Relaxed structures from a DFT study of a Si dangling bond (backed by two Si and one O) near the interface of HfO2/SiO2 on Si(001)

They can include metastable forms and reference structures, such as a clean host or a free molecule. Learned potentials proposed many of the starting structures, and made any amorphous part.

A reaction's end (ClH5Hf33O131Si122), relaxed in r2SCAN:
292
Lattice="10.8885 0 0 0 10.8885 0 1.0762 -0.3654 37.9438" pbc="T T T"
O 2.868 2.714 0.128
O 8.33 8.098 0.184
Si 4.046 3.841 0.277
Si 9.473 9.254 0.253
Si 1.602 1.722 0.404
Si 2.014 7.035 0.361
Si 4.113 9.375 0.412
Si 7.21 6.958 0.483
Si 7.521 1.784 0.554
Si 9.192 3.564 0.594
Si 0.252 8.132 1.532
Si 2.833 0.038 1.605
Si 5.685 2.764 1.643
Si 8.492 0.004 1.703
Si 3.037 5.448 1.708
Si 5.642 8.18 1.734
Si 0.112 2.748 1.843
Si 8.315 5.369 1.786
Si 4.28 1.361 2.969
Si 9.793 6.777 2.987
Si 1.539 9.513 2.992
Si 7.044 9.556 3.039
Si 1.572 4.14 3.062
Si 4.352 6.786 3.12
Si 9.794 1.277 3.184
Si 6.937 4.085 3.152
Si 5.638 0.007 4.377
Si 2.938 2.721 4.372
Si 8.359 2.685 4.435
Si 0.222 5.47 4.431
Si 8.413 8.148 4.363
Si 2.922 8.169 4.381
Si 5.653 5.447 4.529
Si 0.264 10.818 4.488
Si 6.992 1.339 5.778
Si 1.615 1.353 5.786
Si 4.261 4.06 5.802
Si 9.743 4.071 5.77
Si 1.576 6.821 5.776
Si 7.066 6.816 5.801
Si 4.296 9.522 5.76
Si 9.743 9.476 5.793
Si 8.367 -0.031 7.117
Si 0.221 2.709 7.132
Si 5.65 2.706 7.136
Si 2.916 5.449 7.136
Si 5.67 8.169 7.138
Si 2.961 -0.004 7.157
Si 8.401 5.426 7.16
Si 0.213 8.132 7.159
Si 9.722 1.34 8.475
Si 4.329 1.355 8.524
Si 1.571 4.091 8.5
Si 7.01 4.059 8.5
Si 4.299 6.788 8.495
Si 9.752 6.781 8.539
Si 1.58 9.498 8.492
Si 7.035 9.516 8.516
Si 11.065 -0.051 9.815
Si 2.973 2.76 9.84
Si 5.699 -0.003 9.879
Si 8.354 2.682 9.862
Si 5.651 5.419 9.86
Si 11.105 5.422 9.896
Si 8.373 8.137 9.893
Si 2.957 8.159 9.868
Si 1.589 1.33 11.057
Si 9.699 4.051 11.209
Si 1.591 6.801 11.234
Si 6.987 6.768 11.241
Si 4.36 9.511 11.22
Si 7.024 1.338 11.3
Si 4.328 4.086 11.286
Si 9.718 9.514 11.259
Si 2.974 0.062 12.436
Si 11.101 2.606 12.408
Si 8.323 5.394 12.6
Si 2.976 5.496 12.624
Si 11.119 8.17 12.59
Si 8.338 -0.068 12.688
Si 5.669 2.7 12.686
Si 5.679 8.143 12.65
Si 1.565 3.975 13.703
Si 1.685 9.587 13.793
Si 9.829 1.278 13.893
Si 9.699 6.819 13.898
Si 4.255 1.311 13.984
Si 7.01 4.045 14.097
Si 4.243 6.904 14.09
Si 7.002 9.466 14.149
Si 10.927 5.165 14.933
Si 0.574 0.176 15.2
Si 2.627 2.533 15.191
Si 8.797 2.887 15.199
Si 5.841 5.737 15.335
Si 3.294 8.778 15.282
Si 5.112 10.395 15.257
Si 8.225 7.837 15.455
O 9.823 4.126 15.579
O 1.535 1.414 15.692
O 7.053 6.748 15.761
Cl 1.346 6.126 16.216
O 3.085 3.351 16.513
O 8.647 2.024 16.616
O 11.181 10.243 16.598
H 5.42 -0.064 16.653
O 5.143 5.391 16.784
O 2.542 8.762 16.773
O 8.887 8.123 16.937
O 6.944 3.677 17.342
H 10.96 2.804 17.396
Si 1.255 9.364 17.589
O 11.34 3.607 17.762
Si 7.976 2.618 17.97
Si 5.725 4.493 17.988
O 9.83 5.89 18.011
Si 3.109 3.338 18.135
Si 9.731 7.504 18.189
O 11.188 8.217 18.232
O 2.659 1.874 18.608
O 4.677 3.43 18.557
Si 10.296 4.47 18.666
O 2.447 4.663 18.801
O 1.872 10.256 18.789
O 7.224 1.54 18.893
O 9.037 3.437 18.866
O 6.274 5.372 19.228
Si 2.025 0.774 19.578
H 2.807 5.016 19.619
O 8.959 7.785 19.619
O 11.423 1.327 19.927
O 6.623 10.111 19.991
Si 7.428 0.629 20.223
O 10.78 4.801 20.165
O 9.044 0.423 20.371
Si 6.443 5.184 20.821
O 2.886 0.599 20.93
Si 10.324 1.111 21.06
Si 9.213 8.048 21.2
O 7.857 4.625 21.326
Hf 5.992 8.83 21.323
O 5.28 4.207 21.42
O 6.346 6.7 21.421
O 10.387 9.024 21.506
O 6.989 1.29 21.622
O 3.249 5.783 21.647
Hf 9.817 4.537 21.817
O 10.034 2.498 21.922
O 4.127 8.269 21.868
O 7.865 8.593 22.04
O 9.392 6.654 22.075
O 1.532 7.72 22.145
O 2.872 3.181 22.193
Si 3.909 4.404 22.22
O 10.917 0.316 22.35
Si 3 7.219 22.363
O 5.367 10.322 22.577
Hf 3.155 1.064 22.824
O 11.341 4.882 23.143
Hf 0.671 9.273 23.104
Hf 7.606 6.628 23.259
O 2.556 9.983 23.3
Hf 6.565 0.889 23.529
O 4.91 2.017 23.607
O 1.569 1.841 23.714
O 6.481 5.042 23.823
O 3.849 4.66 23.861
Hf 10.419 1.57 23.975
O 8.394 1.993 23.992
O 8.894 4.882 23.951
O 3.342 7.244 24.034
O 5.889 7.642 23.977
Hf 4.434 9.22 24.114
Hf 1.857 3.854 24.185
O 11.452 7.866 24.646
Hf 10.43 6.069 24.735
O 10.647 10.626 24.738
O 8.699 7.448 24.763
O 6.214 10.175 24.883
O 3.715 0.377 25.045
Hf 7.517 3.637 24.995
Hf 5.064 5.979 24.984
O 11.006 3.119 25.257
O 1.382 5.515 25.474
O 6.588 1.696 25.552
Hf 4.561 2.236 25.744
O 2.725 3.034 25.894
O 5.602 4.049 25.923
Hf 2.157 7.348 25.997
O 3.724 8.801 26.018
O 6.687 6.314 26.332
O 3.763 6.057 26.496
O 8.604 9.785 26.504
O 9.79 6.03 26.607
Hf 6.821 -0.223 26.746
O 1.457 0.802 26.845
Hf 8.296 7.608 26.768
Hf 10.522 10.44 26.785
O 8.002 3.784 26.892
O 1.284 9.144 26.86
Hf 3.02 10.499 26.894
O 9.922 1.478 27.012
Hf 0.939 2.74 27.156
O 4.7 0.894 27.348
O 6.495 8.842 27.554
Hf 6.508 4.93 27.881
O 9.972 7.974 28.017
O 1.95 6.933 28.063
O 7.273 1.148 28.186
O 10.388 3.938 28.195
O 2.244 3.815 28.309
Hf 8.876 2.516 28.367
O 4.911 3.665 28.426
Hf 3.375 5.5 28.479
O 8.021 6.193 28.54
Hf 9.951 5.88 28.747
O 5.223 6.4 28.842
O 2.775 9.744 28.855
O 10.624 10.361 28.867
Hf 0.834 8.534 28.97
Hf 5.604 1.887 29.204
O 0.927 1.894 29.338
O 7.301 3.489 29.395
Hf 5.767 8.343 29.382
O 5.414 10.505 29.663
O 3.729 1.525 29.887
O 11.071 6.957 30.105
Hf 2.363 2.992 30.191
O 9.281 1.902 30.261
O 2.914 5.13 30.368
O 7.379 8.214 30.363
Hf 3.607 10.38 30.513
Hf 10.903 0.513 30.578
O 9.539 4.684 30.736
O 4.404 8.486 30.879
O 0.924 9.381 30.878
O 5.854 2.519 31.232
Hf 7.932 3.262 31.386
O 1.946 0.876 31.596
O 1.059 3.708 31.643
Si 7.712 8.419 31.931
Si 10.58 4.521 31.953
O 3.507 3.398 32.061
O 7.074 4.943 32.068
Hf 11.166 7.886 32.133
O 2.397 7.229 32.249
O 9.174 7.86 32.192
O 9.883 0.108 32.265
O 7.464 9.968 32.297
Hf 2.518 5.201 32.449
Si 4.833 2.613 32.507
O 7.813 1.723 32.617
O 11.238 5.833 32.615
O 3.209 9.852 32.69
O 6.504 7.605 32.753
Si 8.41 0.261 32.909
O 4.259 1.13 32.873
O 4.726 5.959 32.933
Si 2.745 0.49 32.984
Hf 4.056 7.968 32.951
O 9.766 3.604 33.057
Si 6.376 5.952 33.086
O 5.441 3.324 33.843
O 11.194 8.729 33.926
O 1.923 0.786 34.305
O 2.442 5.206 34.41
O 8.264 0.074 34.532
O 7.184 5.844 34.499
Si 9.984 3.445 34.719
O 3.416 7.625 34.808
O 11.509 2.89 35.062
O 8.789 2.516 35.245
O 9.256 7.47 35.235
O 3.487 2.542 35.322
O 9.637 4.919 35.274
Si 1.955 1.961 35.436
Si 5.114 2.799 35.37
Si 2.444 6.458 35.432
Si 10.754 8.14 35.356
Si 7.814 1.246 35.549
O 6.2 1.571 35.51
Si 8.483 6.063 35.466
O 11.824 6.982 35.718
O 5.443 3.8 36.617
O 10.808 9.218 36.601
O 1.864 1.266 36.898
O 2.871 5.884 36.894
O 8.162 0.78 37.047
O 7.862 5.99 36.965
H 5.839 9.587 37.148
H 10.752 3.622 37.208
O 4.108 7.874 37.874

A reaction's end (ClH5Hf33O131Si122), relaxed in r2SCAN:
292
Lattice="10.8885 0 0 0 10.8885 0 1.0762 -0.3654 37.9438" pbc="T T T"
O 2.822 2.712 0.133
O 8.284 8.097 0.185
Si 9.434 9.246 0.25
Si 4.005 3.833 0.278
Si 1.56 1.715 0.398
Si 1.969 7.022 0.357
Si 4.065 9.367 0.408
Si 7.479 1.775 0.549
Si 7.169 6.951 0.477
Si 9.144 3.556 0.593
Si 0.204 8.115 1.529
Si 2.783 0.029 1.601
Si 5.636 2.748 1.638
Si 8.444 -0.008 1.697
Si 2.988 5.436 1.707
Si 5.594 8.167 1.726
Si 0.062 2.735 1.838
Si 8.265 5.359 1.784
Si 4.227 1.351 2.965
Si 9.742 6.765 2.987
Si 1.485 9.503 2.984
Si 6.992 9.545 3.032
Si 1.518 4.13 3.057
Si 6.879 4.074 3.143
Si 4.299 6.778 3.114
Si 9.738 1.266 3.178
Si 5.58 -0.007 4.37
Si 2.879 2.707 4.367
Si 8.294 2.67 4.422
Si 0.164 5.453 4.431
Si 8.355 8.134 4.359
Si 2.863 8.159 4.371
Si 5.592 5.433 4.521
Si 0.204 10.803 4.481
Si 4.233 9.51 5.75
Si 1.548 1.341 5.777
Si 6.928 1.328 5.772
Si 4.197 4.05 5.796
Si 9.67 4.052 5.758
Si 1.519 6.812 5.77
Si 7.004 6.801 5.793
Si 9.683 9.464 5.789
Si 2.89 -0.019 7.144
Si 8.302 -0.043 7.109
Si 5.582 2.694 7.13
Si 11.027 2.688 7.12
Si 2.851 5.436 7.131
Si 5.602 8.152 7.125
Si 8.331 5.405 7.152
Si 11.038 8.117 7.154
Si 4.245 1.347 8.507
Si 9.651 1.316 8.481
Si 6.938 4.043 8.502
Si 1.469 4.09 8.472
Si 4.24 6.773 8.491
Si 9.685 6.756 8.524
Si 1.515 9.487 8.488
Si 6.968 9.5 8.497
Si 10.992 -0.082 9.825
Si 5.619 -0.019 9.846
Si 2.851 2.75 9.794
Si 8.287 2.67 9.864
Si 5.587 5.409 9.87
Si 11.023 5.408 9.905
Si 2.888 8.138 9.856
Si 8.304 8.108 9.863
Si 1.488 1.337 11.056
Si 9.617 4.043 11.233
Si 4.168 4.094 11.223
Si 1.512 6.802 11.237
Si 6.956 6.753 11.248
Si 4.295 9.492 11.192
Si 6.935 1.315 11.267
Si 9.649 9.445 11.253
Si 2.887 0.039 12.382
Si 11.006 2.596 12.449
Si 5.485 2.684 12.553
Si 2.879 5.512 12.638
Si 5.634 8.141 12.622
Si 11.057 8.134 12.646
Si 8.256 10.757 12.628
Si 8.274 5.388 12.658
Si 1.483 3.983 13.746
Si 1.605 9.623 13.791
Si 9.686 1.207 13.868
Si 4.191 1.259 13.903
Si 6.747 4.024 13.956
Si 9.745 6.744 14.052
Si 4.193 6.946 14.07
Si 6.984 9.42 14.136
Si 8.376 2.719 15.026
Si 2.607 2.486 15.112
O 9.256 4.095 15.077
Si 10.705 4.841 15.126
Si 0.47 0.205 15.206
Si 3.283 8.876 15.234
Si 5.125 10.421 15.204
Si 5.771 5.739 15.308
Si 8.211 7.789 15.489
O 1.378 1.515 15.652
O 7.029 6.694 15.724
Cl 2.059 6.18 16.336
O 8.258 2.034 16.511
H 11.272 3.13 16.483
O 3.122 3.215 16.473
H 5.393 0 16.594
O 11.057 4.066 16.642
O 11.152 10.323 16.642
O 2.574 8.961 16.739
O 5.114 5.381 16.756
O 8.863 8.036 16.983
H 1.914 5.424 17.407
Si 1.266 9.438 17.591
O 6.872 3.768 17.737
O 10.155 5.896 17.923
Si 8.063 2.703 17.983
Si 2.889 3.245 18.083
Si 5.568 4.634 18.106
Si 9.824 7.462 18.179
O 11.244 8.233 18.157
O 9.488 3.307 18.476
O 1.558 4.096 18.52
Si 10.729 4.439 18.496
O 2.829 1.722 18.569
O 4.245 3.896 18.677
O 1.847 10.224 18.873
O 7.427 1.635 19.004
O 6.069 5.606 19.293
Si 2.12 0.738 19.623
O 9.07 7.7 19.623
O 0.682 1.423 19.96
O 6.739 10.141 19.98
O 10.715 4.777 20.109
Si 7.59 0.627 20.254
O 9.204 0.383 20.354
Si 6.454 5.239 20.825
O 2.999 0.567 20.953
Si 10.441 1.132 21.055
O 7.894 4.592 21.115
Si 9.268 8.025 21.206
Hf 6.065 8.867 21.313
O 5.345 4.214 21.449
O 6.431 6.72 21.509
O 10.435 9.007 21.522
O 7.167 1.239 21.678
O 3.308 5.803 21.654
Hf 9.818 4.546 21.757
O 10.073 2.494 21.921
O 4.209 8.283 21.881
O 7.928 8.615 22.029
O 9.407 6.638 22.097
O 1.607 7.75 22.129
O 2.918 3.18 22.178
Si 3.945 4.413 22.198
O 11.039 0.329 22.335
Si 3.068 7.234 22.358
O 5.449 10.327 22.584
Hf 3.206 1.081 22.853
O 11.354 4.874 23.128
Hf 0.732 9.281 23.1
Hf 7.641 6.672 23.322
O 2.619 9.991 23.314
Hf 6.63 0.895 23.561
O 4.97 2.021 23.608
O 1.618 1.862 23.729
O 6.515 5.058 23.814
O 3.883 4.657 23.851
Hf 10.464 1.592 23.957
O 8.444 2.027 24.023
O 8.907 4.914 23.96
O 3.394 7.254 24.035
O 5.934 7.661 24.035
Hf 4.489 9.227 24.117
Hf 1.89 3.879 24.169
O 11.504 7.874 24.634
Hf 10.47 6.076 24.722
O 10.668 10.647 24.725
O 8.768 7.499 24.784
O 6.255 10.188 24.902
O 3.754 0.402 25.047
Hf 7.555 3.662 25.004
Hf 5.088 5.975 24.979
O 11.036 3.131 25.252
O 1.421 5.527 25.461
O 6.628 1.708 25.574
Hf 4.595 2.254 25.749
O 2.759 3.052 25.892
O 5.636 4.064 25.922
Hf 2.193 7.364 25.993
O 3.754 8.821 26.019
O 6.737 6.314 26.323
O 3.798 6.071 26.498
O 8.636 9.805 26.524
O 9.831 6.038 26.602
Hf 6.852 -0.21 26.767
O 1.487 0.817 26.835
Hf 8.333 7.623 26.779
Hf 10.554 10.462 26.773
O 8.033 3.796 26.907
O 1.31 9.157 26.856
Hf 3.051 10.515 26.893
O 9.954 1.495 27.02
Hf 0.967 2.755 27.143
O 4.726 0.91 27.355
O 6.525 8.847 27.559
Hf 6.539 4.945 27.882
O 10 7.978 28.023
O 1.976 6.942 28.058
O 7.302 1.158 28.207
O 10.421 3.947 28.199
O 2.269 3.822 28.307
Hf 8.906 2.529 28.373
O 4.935 3.676 28.418
Hf 3.4 5.506 28.475
O 8.053 6.2 28.542
Hf 9.983 5.887 28.741
O 5.247 6.409 28.842
O 2.798 9.758 28.854
O 10.649 10.369 28.86
Hf 0.86 8.545 28.967
Hf 5.625 1.904 29.204
O 0.946 1.898 29.336
O 7.319 3.496 29.4
Hf 5.779 8.352 29.38
O 5.432 10.512 29.663
O 3.749 1.537 29.89
O 11.099 6.964 30.106
Hf 2.376 2.999 30.187
O 9.304 1.914 30.269
O 2.931 5.14 30.365
O 7.39 8.213 30.361
Hf 3.626 10.392 30.512
Hf 10.918 0.52 30.573
O 9.549 4.695 30.734
O 4.416 8.496 30.882
O 0.938 9.39 30.877
O 5.864 2.531 31.236
Hf 7.945 3.271 31.387
O 1.959 0.884 31.592
O 1.068 3.72 31.638
Si 7.719 8.421 31.928
Si 10.589 4.531 31.95
O 3.511 3.405 32.06
O 7.079 4.95 32.064
Hf 11.173 7.895 32.126
O 2.401 7.241 32.249
O 9.181 7.861 32.19
O 9.893 0.108 32.26
O 7.471 9.971 32.291
Hf 2.525 5.212 32.44
Si 4.838 2.623 32.505
O 7.822 1.726 32.614
O 11.244 5.842 32.615
O 3.22 9.861 32.693
O 6.51 7.611 32.753
Si 8.419 0.263 32.901
O 4.266 1.14 32.878
O 4.727 5.966 32.925
Si 2.752 0.498 32.981
Hf 4.06 7.976 32.951
O 9.769 3.613 33.052
Si 6.376 5.957 33.078
O 5.435 3.337 33.847
O 11.187 8.734 33.926
O 1.916 0.791 34.295
O 2.441 5.206 34.402
O 8.264 0.076 34.525
O 7.175 5.843 34.496
Si 9.976 3.449 34.713
O 3.415 7.623 34.809
O 11.5 2.895 35.061
O 8.78 2.519 35.24
O 9.245 7.468 35.234
O 3.476 2.539 35.323
O 9.628 4.92 35.274
Si 10.743 8.139 35.35
Si 1.943 1.962 35.428
Si 5.102 2.8 35.366
Si 2.436 6.457 35.423
Si 7.804 1.248 35.535
O 6.19 1.574 35.501
Si 8.472 6.062 35.461
O 11.817 6.985 35.711
O 5.419 3.792 36.624
O 10.784 9.21 36.603
O 1.835 1.262 36.888
O 2.846 5.873 36.889
O 8.139 0.777 37.036
O 7.84 5.982 36.957
H 5.791 9.576 37.143
H 10.705 3.612 37.207
O 4.057 7.869 37.879

A reaction's end (ClH5Hf33O131Si122), relaxed in r2SCAN:
292
Lattice="10.8885 0 0 0 10.8885 0 1.0762 -0.3654 37.9438" pbc="T T T"
O 2.818 2.717 0.136
O 8.28 8.102 0.187
Si 9.43 9.251 0.248
Si 4.001 3.837 0.277
Si 1.556 1.719 0.399
Si 1.966 7.027 0.357
Si 4.062 9.373 0.409
Si 7.476 1.78 0.549
Si 7.166 6.956 0.477
Si 9.141 3.562 0.593
Si 0.201 8.12 1.529
Si 2.78 0.035 1.603
Si 5.633 2.753 1.638
Si 8.442 -0.002 1.697
Si 2.986 5.442 1.706
Si 5.591 8.173 1.727
Si 0.059 2.741 1.839
Si 8.262 5.365 1.786
Si 4.224 1.358 2.967
Si 9.739 6.772 2.989
Si 1.481 9.509 2.985
Si 6.989 9.551 3.032
Si 1.515 4.137 3.058
Si 6.876 4.08 3.143
Si 4.296 6.784 3.114
Si 9.735 1.272 3.179
Si 5.578 0 4.372
Si 2.876 2.715 4.369
Si 8.292 2.677 4.423
Si 0.162 5.461 4.433
Si 8.352 8.142 4.36
Si 2.861 8.165 4.372
Si 5.59 5.44 4.522
Si 0.201 10.81 4.482
Si 1.545 1.349 5.779
Si 6.926 1.336 5.774
Si 4.195 4.058 5.798
Si 9.667 4.059 5.759
Si 1.518 6.821 5.772
Si 7.001 6.808 5.795
Si 4.23 9.518 5.751
Si 9.68 9.472 5.791
Si 2.888 -0.011 7.146
Si 8.3 -0.034 7.112
Si 5.579 2.702 7.132
Si 11.024 2.696 7.122
Si 2.85 5.447 7.134
Si 5.599 8.16 7.127
Si 8.329 5.413 7.153
Si 11.037 8.126 7.156
Si 9.648 1.326 8.486
Si 4.243 1.355 8.509
Si 1.468 4.098 8.472
Si 6.935 4.052 8.504
Si 4.238 6.784 8.497
Si 9.684 6.764 8.524
Si 1.512 9.497 8.492
Si 6.964 9.508 8.499
Si 10.989 -0.071 9.831
Si 5.617 -0.011 9.849
Si 2.849 2.759 9.795
Si 8.282 2.679 9.868
Si 5.587 5.418 9.874
Si 11.023 5.416 9.905
Si 8.304 8.118 9.862
Si 2.885 8.152 9.862
Si 1.488 1.349 11.061
Si 4.167 4.101 11.226
Si 9.616 4.053 11.233
Si 1.507 6.811 11.239
Si 6.96 6.763 11.248
Si 4.293 9.504 11.202
Si 6.931 1.322 11.273
Si 9.642 9.456 11.257
Si 2.887 0.058 12.394
Si 10.997 2.602 12.451
Si 5.484 2.693 12.559
Si 2.878 5.521 12.636
Si 5.636 8.144 12.622
Si 11.05 8.144 12.646
Si 8.25 10.765 12.637
Si 8.28 5.4 12.659
Si 1.466 4.004 13.74
Si 1.599 9.631 13.786
Si 9.684 1.215 13.877
Si 4.192 1.277 13.926
Si 6.757 4.033 13.951
Si 9.737 6.765 14.064
Si 4.195 6.948 14.066
Si 6.97 9.429 14.144
Si 8.373 2.726 15.036
Si 2.583 2.501 15.11
O 9.255 4.099 15.116
Si 10.69 4.864 15.138
Si 0.467 0.206 15.213
Si 3.273 8.859 15.215
Si 5.105 10.42 15.219
Si 5.774 5.736 15.306
Si 8.194 7.801 15.502
O 1.379 1.515 15.657
O 7.016 6.701 15.74
H 2.646 4.974 16.324
O 8.233 2.033 16.511
H 11.292 3.183 16.494
O 3.024 3.302 16.484
Cl 2.174 6.189 16.479
H 5.379 -0.012 16.611
O 11.104 4.126 16.643
O 5.106 5.338 16.739
O 2.53 8.895 16.705
O 11.155 10.329 16.651
O 8.842 8.052 16.993
Si 1.258 9.416 17.586
O 6.829 3.732 17.764
O 10.121 5.895 17.911
Si 8.052 2.699 17.989
Si 2.823 3.217 18.127
Si 5.529 4.61 18.114
O 11.226 8.222 18.148
Si 9.803 7.455 18.183
O 2.871 1.661 18.52
O 9.475 3.321 18.455
Si 10.729 4.446 18.503
O 1.453 3.899 18.619
O 4.186 3.899 18.678
O 1.888 10.175 18.859
O 7.442 1.613 19.006
O 6.034 5.593 19.29
Si 2.151 0.699 19.598
O 9.055 7.701 19.629
O 0.703 1.361 19.933
O 6.744 10.123 19.975
O 10.671 4.839 20.108
O 9.217 0.356 20.347
Si 7.604 0.603 20.252
Si 6.44 5.228 20.82
O 3.025 0.555 20.935
Si 10.46 1.108 21.035
O 7.877 4.576 21.107
Si 9.255 8.013 21.213
Hf 6.058 8.856 21.309
O 5.333 4.2 21.446
O 6.424 6.709 21.504
O 10.42 8.996 21.535
O 7.181 1.213 21.676
O 3.298 5.792 21.654
Hf 9.801 4.535 21.75
O 10.089 2.479 21.887
O 4.202 8.271 21.881
O 7.915 8.604 22.037
O 9.392 6.627 22.103
O 1.6 7.742 22.128
O 2.908 3.167 22.169
Si 3.934 4.401 22.194
O 11.056 0.319 22.324
Si 3.061 7.224 22.356
O 5.443 10.316 22.58
Hf 3.203 1.069 22.839
O 11.34 4.859 23.126
Hf 0.728 9.272 23.1
Hf 7.628 6.662 23.324
O 2.616 9.983 23.306
Hf 6.629 0.882 23.555
O 4.965 2.007 23.597
O 1.619 1.852 23.727
O 3.874 4.642 23.849
O 6.504 5.045 23.813
Hf 10.463 1.585 23.937
O 8.443 2.026 24.01
O 8.895 4.908 23.963
O 3.385 7.242 24.034
O 5.923 7.649 24.036
Hf 4.482 9.218 24.114
Hf 1.88 3.868 24.165
O 11.496 7.867 24.635
Hf 10.461 6.069 24.716
O 10.658 10.645 24.718
O 8.759 7.493 24.783
O 6.25 10.178 24.898
O 3.749 0.391 25.043
Hf 7.548 3.652 25.002
Hf 5.077 5.963 24.977
O 11.03 3.115 25.248
O 1.411 5.518 25.457
O 6.625 1.699 25.565
Hf 4.587 2.244 25.737
O 2.753 3.044 25.891
O 5.627 4.053 25.923
Hf 2.185 7.355 25.992
O 3.745 8.812 26.016
O 6.728 6.306 26.321
O 3.788 6.061 26.497
O 8.631 9.8 26.521
O 9.823 6.031 26.599
Hf 6.848 -0.215 26.763
O 1.482 0.81 26.834
Hf 8.326 7.617 26.776
Hf 10.549 10.458 26.768
O 8.024 3.789 26.906
O 1.303 9.151 26.853
Hf 3.046 10.508 26.889
O 9.949 1.489 27.025
Hf 0.96 2.747 27.14
O 4.719 0.909 27.35
O 6.519 8.843 27.557
Hf 6.532 4.94 27.881
O 9.994 7.971 28.02
O 1.967 6.935 28.056
O 7.293 1.155 28.203
O 10.415 3.942 28.197
O 2.261 3.817 28.307
Hf 8.899 2.525 28.372
O 4.926 3.679 28.427
Hf 3.394 5.499 28.476
O 8.047 6.194 28.541
Hf 9.978 5.882 28.738
O 5.24 6.408 28.841
O 2.792 9.751 28.851
O 10.643 10.363 28.857
Hf 0.853 8.54 28.963
Hf 5.617 1.901 29.201
O 0.939 1.893 29.336
O 7.312 3.492 29.4
Hf 5.773 8.35 29.378
O 5.423 10.509 29.66
O 3.742 1.533 29.889
O 11.091 6.961 30.105
Hf 2.368 2.995 30.186
O 9.296 1.909 30.269
O 2.921 5.138 30.366
O 7.384 8.213 30.36
Hf 3.617 10.388 30.51
Hf 10.911 0.515 30.57
O 9.543 4.689 30.734
O 4.41 8.493 30.882
O 0.935 9.386 30.874
O 5.859 2.525 31.236
Hf 7.939 3.267 31.385
O 1.952 0.881 31.592
O 1.063 3.715 31.64
Si 10.583 4.527 31.95
Si 7.714 8.418 31.927
O 3.507 3.403 32.058
O 7.074 4.946 32.065
Hf 11.168 7.891 32.123
O 2.396 7.237 32.249
O 9.176 7.859 32.189
O 9.887 0.104 32.26
O 7.465 9.968 32.293
Hf 2.519 5.208 32.44
Si 4.833 2.62 32.505
O 7.818 1.724 32.616
O 11.239 5.838 32.614
O 3.213 9.858 32.693
O 6.505 7.607 32.751
Si 8.414 0.261 32.902
O 4.259 1.138 32.88
O 4.722 5.964 32.926
Hf 4.055 7.974 32.949
Si 2.746 0.495 32.981
O 9.764 3.611 33.054
Si 6.371 5.954 33.078
O 5.43 3.334 33.846
O 11.183 8.731 33.924
O 1.912 0.79 34.297
O 2.435 5.206 34.404
O 8.26 0.075 34.527
O 7.17 5.842 34.497
Si 9.972 3.448 34.714
O 3.41 7.623 34.809
O 11.495 2.894 35.063
O 8.776 2.519 35.242
O 9.241 7.468 35.234
O 3.472 2.538 35.325
O 9.624 4.919 35.275
Si 10.739 8.139 35.348
Si 1.938 1.961 35.428
Si 5.098 2.8 35.365
Si 2.432 6.457 35.423
Si 7.8 1.248 35.536
O 6.186 1.574 35.503
Si 8.467 6.062 35.46
O 11.812 6.985 35.714
O 5.414 3.793 36.623
O 10.78 9.212 36.602
O 1.831 1.263 36.89
O 2.844 5.876 36.889
O 8.135 0.779 37.038
O 7.836 5.985 36.958
H 5.788 9.583 37.144
H 10.704 3.619 37.209
O 4.053 7.875 37.88
